Relaxed crystal structures

MnFe2GeO6 (R3), relaxed in r2SCAN+U:
{"group": "R3", "cell": {"a": 5.079, "c": 13.691}, "sites": [["Ge", "3a", 0, 0, 0.16], ["Mn", "3a", 0, 0, 0.3761], ["Fe", "3a", 0, 0, 0.6508], ["Fe", "3a", 0, 0, 0.8619], ["O", "9b", 0.2947, -0.0119, 0.2515], ["O", "9b", 0.676, 0.9532, 0.7602]]}

MnFe2HfO6 (R3), relaxed in r2SCAN+U:
{"group": "R3", "cell": {"a": 5.227, "c": 14.02}, "sites": [["Hf", "3a", 0, 0, 0.159], ["Fe", "3a", 0, 0, 0.3697], ["Mn", "3a", 0, 0, 0.6532], ["Fe", "3a", 0, 0, 0.8705], ["O", "9b", 0.3088, 0.0298, 0.2659], ["O", "9b", 0.6994, 1.017, 0.7687]]}

MnFe2GeO6 (R-3), relaxed in r2SCAN+U:
{"group": "R-3", "cell": {"a": 5.047, "c": 28.094}, "sites": [["Mn", "6c", 0, 0, 0.0709], ["Fe", "6c", 0, 0, 0.1755], ["Ge", "6c", 0, 0, 0.3273], ["Fe", "6c", 0, 0, 0.4323], ["O", "18f", 0.6868, 1.0005, 0.1258], ["O", "18f", 0.2796, 0.9648, 0.3711]]}
